Relaxed surfaces of W2C (Pbcn)

Miller indices refer to the conventional cell with roughly a = 4.8 Å, b = 6.1 Å, c = 5.2 Å. A slab's termination, or an adsorbate's site, needn't be the most stable one. Unless it was free, the lattice is the bulk crystal's, which may come from another functional.

A (101) slab (12 C and 24 W atoms), relaxed in r2SCAN:
36
Lattice="6.0794 0 0 0 7.0252 0 0 0 24.0873" pbc="T T F"
C 3.908 0.961 7.312
C 5.375 4.45 7.616
W 2.284 6.717 7.557
W 5.37 6.482 7.659
W 5.217 2.464 8.033
W 2.461 2.286 8.214
W 3.714 4.558 9.025
W 0.734 4.596 9.173
C 0.73 2.519 9.404
C 2.273 6.065 9.45
W 0.686 0.441 9.659
W 3.82 0.491 9.677
W 2.261 2.685 10.893
W 5.325 2.685 10.898
C 3.784 4.126 11.088
C 5.322 0.596 11.188
W 5.351 5.514 11.432
W 2.317 5.589 11.481
W 3.763 0.741 12.606
W 0.729 0.817 12.656
C 0.758 5.734 12.899
C 2.295 2.204 12.999
W 0.755 3.646 13.189
W 3.818 3.645 13.194
W 2.259 5.839 14.411
W 5.393 5.889 14.428
C 3.807 0.265 14.637
C 5.349 3.811 14.684
W 5.345 1.735 14.914
W 2.365 1.773 15.062
W 3.618 4.045 15.873
W 0.863 3.867 16.054
W 0.71 6.874 16.428
C 0.705 1.88 16.471
W 3.796 6.639 16.53
C 2.172 5.369 16.775
